Relaxed structures from a DFT study of these cases:
- a 2-atom W cluster on bare β-Mo2N(001)
- a single W adatom on bare β-Mo2N(001)
- a 3-atom W cluster on bare β-Mo2N(001)
- a 4-atom W cluster on bare β-Mo2N(001)
- a 5-atom W cluster on bare β-Mo2N(001)
- a 6-atom W cluster on bare β-Mo2N(001)

They can include metastable forms and reference structures, such as a clean host or a free molecule. Learned potentials proposed many of the starting structures, and made any amorphous part.

A slab (Mo64N32W6, net moment 1.1 μB), relaxed in r2SCAN+rVV10 with the first 48 atoms held:
102
Lattice="12.0144 0 0 0 12.0144 0 0 0 24.9" pbc="T T F"
Mo 3.004 0 2
Mo 9.011 0 2
Mo 0 3.004 2
Mo 6.007 3.004 2
Mo 3.004 6.007 2
Mo 9.011 6.007 2
Mo 0 9.011 2
Mo 6.007 9.011 2
N 4.505 1.502 2.11
N 10.513 1.502 2.11
N 1.502 4.505 2.11
N 7.509 4.505 2.11
N 4.505 7.509 2.11
N 10.513 7.509 2.11
N 1.502 10.513 2.11
N 7.509 10.513 2.11
Mo 0 0 2.221
Mo 6.007 0 2.221
Mo 3.004 3.004 2.221
Mo 9.011 3.004 2.221
Mo 0 6.007 2.221
Mo 6.007 6.007 2.221
Mo 3.004 9.011 2.221
Mo 9.011 9.011 2.221
Mo 1.502 1.502 3.975
Mo 7.509 1.502 3.975
Mo 4.505 4.505 3.975
Mo 10.513 4.505 3.975
Mo 1.502 7.509 3.975
Mo 7.509 7.509 3.975
Mo 4.505 10.513 3.975
Mo 10.513 10.513 3.975
N 3.004 0 4.085
N 9.011 0 4.085
N 0 3.004 4.085
N 6.007 3.004 4.085
N 3.004 6.007 4.085
N 9.011 6.007 4.085
N 0 9.011 4.085
N 6.007 9.011 4.085
Mo 4.505 1.502 4.196
Mo 10.513 1.502 4.196
Mo 1.502 4.505 4.196
Mo 7.509 4.505 4.196
Mo 4.505 7.509 4.196
Mo 10.513 7.509 4.196
Mo 1.502 10.513 4.196
Mo 7.509 10.513 4.196
Mo 6.051 11.994 5.883
N 4.486 10.512 6.015
N 1.497 1.51 6.059
N 7.507 1.498 6.066
Mo 2.966 3.035 6.101
N 4.504 4.507 6.092
N 10.51 4.511 6.06
Mo 12.005 6.024 6.135
N 1.519 7.525 6.07
N 7.512 7.502 6.073
Mo 9.042 8.952 6.122
N 10.52 10.501 6.06
Mo 12.01 0.029 6.171
Mo 9.012 2.996 6.17
Mo 6.001 6.022 6.175
Mo 5.975 8.969 6.243
Mo 9.076 0.058 6.269
Mo 11.989 3 6.296
Mo 6.109 3.111 6.266
Mo 2.957 5.972 6.289
Mo 9.041 6.035 6.296
Mo 3.014 8.978 6.267
Mo 11.96 8.956 6.294
Mo 2.875 11.921 6.257
Mo 4.482 1.547 7.92
N 6.069 0.036 7.983
Mo 10.502 1.491 7.992
Mo 1.471 4.53 7.973
Mo 10.509 4.49 8.039
Mo 10.502 7.51 7.98
Mo 10.479 10.537 8.038
Mo 1.462 1.389 8.109
Mo 7.546 1.649 8.123
Mo 4.596 4.541 8.138
Mo 7.483 4.517 8.062
Mo 1.44 7.381 8.062
Mo 4.56 7.603 8.11
Mo 7.4 7.599 8.102
Mo 1.534 10.513 8.087
Mo 7.489 10.488 8.057
Mo 4.594 10.553 8.057
N 2.888 3.096 8.274
N 9.077 8.974 8.297
N 9.084 3.038 8.377
N 6.031 6.039 8.358
N 11.942 5.975 8.372
N 11.934 11.995 8.359
N 2.814 8.856 8.499
W 3.143 0.022 9.753
W 6.001 2.762 9.845
W 6.182 9.45 9.931
W 5.66 0.116 9.989
W 3.625 2.51 10.115
W 3.7 9.523 10.155

A slab (Mo64N32W6), relaxed in RPBE with the first 48 atoms held:
102
Lattice="12.0144 0 0 0 12.0144 0 0 0 24.9" pbc="T T F"
Mo 3.004 0 2
Mo 9.011 0 2
Mo 0 3.004 2
Mo 6.007 3.004 2
Mo 3.004 6.007 2
Mo 9.011 6.007 2
Mo 0 9.011 2
Mo 6.007 9.011 2
N 4.505 1.502 2.11
N 10.513 1.502 2.11
N 1.502 4.505 2.11
N 7.509 4.505 2.11
N 4.505 7.509 2.11
N 10.513 7.509 2.11
N 1.502 10.513 2.11
N 7.509 10.513 2.11
Mo 0 0 2.221
Mo 6.007 0 2.221
Mo 3.004 3.004 2.221
Mo 9.011 3.004 2.221
Mo 0 6.007 2.221
Mo 6.007 6.007 2.221
Mo 3.004 9.011 2.221
Mo 9.011 9.011 2.221
Mo 1.502 1.502 3.975
Mo 7.509 1.502 3.975
Mo 4.505 4.505 3.975
Mo 10.513 4.505 3.975
Mo 1.502 7.509 3.975
Mo 7.509 7.509 3.975
Mo 4.505 10.513 3.975
Mo 10.513 10.513 3.975
N 3.004 0 4.085
N 9.011 0 4.085
N 0 3.004 4.085
N 6.007 3.004 4.085
N 3.004 6.007 4.085
N 9.011 6.007 4.085
N 0 9.011 4.085
N 6.007 9.011 4.085
Mo 4.505 1.502 4.196
Mo 10.513 1.502 4.196
Mo 1.502 4.505 4.196
Mo 7.509 4.505 4.196
Mo 4.505 7.509 4.196
Mo 10.513 7.509 4.196
Mo 1.502 10.513 4.196
Mo 7.509 10.513 4.196
Mo 6.046 11.991 5.988
N 1.502 1.512 6.107
N 7.511 1.504 6.103
N 10.514 4.508 6.111
N 1.519 7.522 6.12
N 7.513 7.497 6.124
N 4.487 10.504 6.068
N 10.525 10.508 6.11
Mo 0.005 0.03 6.241
Mo 2.98 3.013 6.224
Mo 9.011 2.993 6.25
N 4.501 4.504 6.155
Mo 12.009 6.026 6.201
Mo 9.039 8.964 6.206
Mo 9.062 0.043 6.32
Mo 6.089 3.094 6.307
Mo 2.97 5.976 6.343
Mo 6.002 6.01 6.264
Mo 9.041 6.03 6.343
Mo 3.011 8.982 6.327
Mo 5.991 8.972 6.284
Mo 11.974 8.969 6.338
Mo 2.898 11.945 6.29
Mo 12 3.01 6.352
N 6.065 0.024 8.113
Mo 10.502 1.49 8.081
Mo 4.496 1.561 8.057
Mo 1.471 4.541 8.075
Mo 7.474 4.497 8.149
Mo 10.51 4.497 8.115
Mo 1.46 7.41 8.14
Mo 10.507 7.502 8.07
Mo 4.561 10.541 8.146
Mo 10.482 10.528 8.11
Mo 1.474 1.421 8.184
Mo 7.521 1.637 8.206
Mo 4.611 4.527 8.223
Mo 4.571 7.622 8.208
Mo 7.438 7.572 8.169
Mo 1.536 10.52 8.165
Mo 7.489 10.473 8.152
N 9.078 8.975 8.424
N 9.08 3.038 8.487
N 2.886 3.119 8.488
N 6.044 6.038 8.486
N 11.957 5.99 8.486
N 11.938 12.002 8.459
N 2.843 8.883 8.642
W 3.107 11.998 9.909
W 6.089 9.389 10.036
W 5.632 0.061 10.139
W 6.067 2.724 10.062
W 3.667 2.487 10.296
W 3.637 9.54 10.392

A slab (Mo64N32W6, net moment 2.3 μB), relaxed in r2SCAN+rVV10 with the first 48 atoms held:
102
Lattice="12.0144 0 0 0 12.0144 0 0 0 24.9" pbc="T T F"
Mo 3.004 0 2
Mo 9.011 0 2
Mo 0 3.004 2
Mo 6.007 3.004 2
Mo 3.004 6.007 2
Mo 9.011 6.007 2
Mo 0 9.011 2
Mo 6.007 9.011 2
N 4.505 1.502 2.11
N 10.513 1.502 2.11
N 1.502 4.505 2.11
N 7.509 4.505 2.11
N 4.505 7.509 2.11
N 10.513 7.509 2.11
N 1.502 10.513 2.11
N 7.509 10.513 2.11
Mo 0 0 2.221
Mo 6.007 0 2.221
Mo 3.004 3.004 2.221
Mo 9.011 3.004 2.221
Mo 0 6.007 2.221
Mo 6.007 6.007 2.221
Mo 3.004 9.011 2.221
Mo 9.011 9.011 2.221
Mo 1.502 1.502 3.975
Mo 7.509 1.502 3.975
Mo 4.505 4.505 3.975
Mo 10.513 4.505 3.975
Mo 1.502 7.509 3.975
Mo 7.509 7.509 3.975
Mo 4.505 10.513 3.975
Mo 10.513 10.513 3.975
N 3.004 0 4.085
N 9.011 0 4.085
N 0 3.004 4.085
N 6.007 3.004 4.085
N 3.004 6.007 4.085
N 9.011 6.007 4.085
N 0 9.011 4.085
N 6.007 9.011 4.085
Mo 4.505 1.502 4.196
Mo 10.513 1.502 4.196
Mo 1.502 4.505 4.196
Mo 7.509 4.505 4.196
Mo 4.505 7.509 4.196
Mo 10.513 7.509 4.196
Mo 1.502 10.513 4.196
Mo 7.509 10.513 4.196
Mo 3.038 2.97 5.872
Mo 11.973 6.065 6.032
N 1.505 1.517 6.099
N 7.51 1.499 6.051
N 4.511 4.512 6.075
N 10.507 4.522 6.066
N 1.515 7.516 6.063
N 7.502 7.51 6.055
Mo 8.995 9.027 6.125
N 4.514 10.507 6.067
N 10.508 10.519 6.05
Mo -0.001 12.007 6.121
Mo 6.051 11.95 6.069
Mo 9.001 3.028 6.167
Mo 6.003 6.008 6.184
Mo 3.02 9.024 6.159
Mo 11.89 2.923 6.281
Mo 6.095 3.096 6.251
Mo 8.996 6.008 6.292
Mo 3.118 6.123 6.258
Mo 6.05 9.038 6.293
Mo 11.992 8.997 6.274
Mo 2.971 11.978 6.261
Mo 8.954 11.969 6.286
N 3.107 3.079 7.908
Mo 1.523 4.535 7.949
Mo 7.484 1.534 8.031
Mo 7.482 4.502 7.992
Mo 7.541 7.52 8.035
Mo 10.486 7.546 7.987
Mo 10.501 10.434 8.031
Mo 1.529 10.519 8.049
Mo 7.515 10.516 7.973
Mo 4.452 1.42 8.127
Mo 10.505 1.525 8.069
Mo 10.471 4.377 8.113
Mo 4.57 4.619 8.148
N 11.932 6.082 8.111
Mo 1.594 7.547 8.107
Mo 4.467 7.479 8.08
Mo 4.439 10.598 8.091
Mo 1.362 1.293 8.174
N 6.087 11.982 8.227
N 3.038 9.039 8.331
N 11.885 11.914 8.291
N 8.921 2.994 8.361
N 6.112 6.071 8.384
N 8.98 9.02 8.362
W 3.082 0.389 9.762
W 0.224 3.12 9.765
W 2.814 3.052 9.917
W 2.771 5.778 9.86
W 0.283 5.673 10.083
W 1.624 4.349 11.682

A slab (Mo64N32W6), relaxed in RPBE with the first 48 atoms held:
102
Lattice="12.0144 0 0 0 12.0144 0 0 0 24.9" pbc="T T F"
Mo 3.004 0 2
Mo 9.011 0 2
Mo 0 3.004 2
Mo 6.007 3.004 2
Mo 3.004 6.007 2
Mo 9.011 6.007 2
Mo 0 9.011 2
Mo 6.007 9.011 2
N 4.505 1.502 2.11
N 10.513 1.502 2.11
N 1.502 4.505 2.11
N 7.509 4.505 2.11
N 4.505 7.509 2.11
N 10.513 7.509 2.11
N 1.502 10.513 2.11
N 7.509 10.513 2.11
Mo 0 0 2.221
Mo 6.007 0 2.221
Mo 3.004 3.004 2.221
Mo 9.011 3.004 2.221
Mo 0 6.007 2.221
Mo 6.007 6.007 2.221
Mo 3.004 9.011 2.221
Mo 9.011 9.011 2.221
Mo 1.502 1.502 3.975
Mo 7.509 1.502 3.975
Mo 4.505 4.505 3.975
Mo 10.513 4.505 3.975
Mo 1.502 7.509 3.975
Mo 7.509 7.509 3.975
Mo 4.505 10.513 3.975
Mo 10.513 10.513 3.975
N 3.004 0 4.085
N 9.011 0 4.085
N 0 3.004 4.085
N 6.007 3.004 4.085
N 3.004 6.007 4.085
N 9.011 6.007 4.085
N 0 9.011 4.085
N 6.007 9.011 4.085
Mo 4.505 1.502 4.196
Mo 10.513 1.502 4.196
Mo 1.502 4.505 4.196
Mo 7.509 4.505 4.196
Mo 4.505 7.509 4.196
Mo 10.513 7.509 4.196
Mo 1.502 10.513 4.196
Mo 7.509 10.513 4.196
Mo 3.025 2.983 5.951
N 1.506 1.51 6.149
N 7.515 1.501 6.098
N 4.511 4.508 6.121
N 10.514 4.52 6.11
N 1.517 7.514 6.111
N 7.504 7.507 6.105
N 4.515 10.508 6.112
N 10.511 10.514 6.097
Mo 9.008 3.027 6.234
Mo 11.985 6.052 6.158
Mo 3.015 9.025 6.231
Mo 9.001 9.02 6.199
Mo 0.003 12.007 6.205
Mo 6.041 11.96 6.165
Mo 11.91 2.929 6.322
Mo 6.086 3.081 6.295
Mo 6.002 6.005 6.255
Mo 8.997 6.007 6.343
Mo 3.097 6.098 6.309
Mo 6.042 9.035 6.335
Mo 12.002 9.003 6.33
Mo 2.971 11.975 6.296
Mo 8.969 11.982 6.327
N 3.086 3.051 8.024
Mo 7.491 1.523 8.1
Mo 1.515 4.521 8.091
Mo 7.49 4.502 8.08
Mo 7.53 7.525 8.11
Mo 10.469 7.569 8.073
Mo 1.538 10.533 8.138
Mo 7.521 10.51 8.059
Mo 10.502 10.454 8.104
Mo 4.452 1.406 8.236
Mo 10.529 1.549 8.164
Mo 10.5 4.391 8.187
Mo 4.563 4.612 8.226
Mo 1.576 7.535 8.186
Mo 4.455 7.473 8.169
Mo 4.458 10.59 8.162
Mo 1.404 1.323 8.285
N 11.914 6.095 8.276
N 3.033 9.041 8.42
N 11.904 11.928 8.393
N 6.097 11.978 8.367
N 8.93 2.996 8.455
N 6.102 6.064 8.484
N 8.981 9.027 8.489
W 3.092 0.405 9.94
W 0.233 3.13 9.964
W 2.799 5.802 10.01
W 2.858 3.045 10.078
W 0.285 5.694 10.254
W 1.682 4.374 11.871
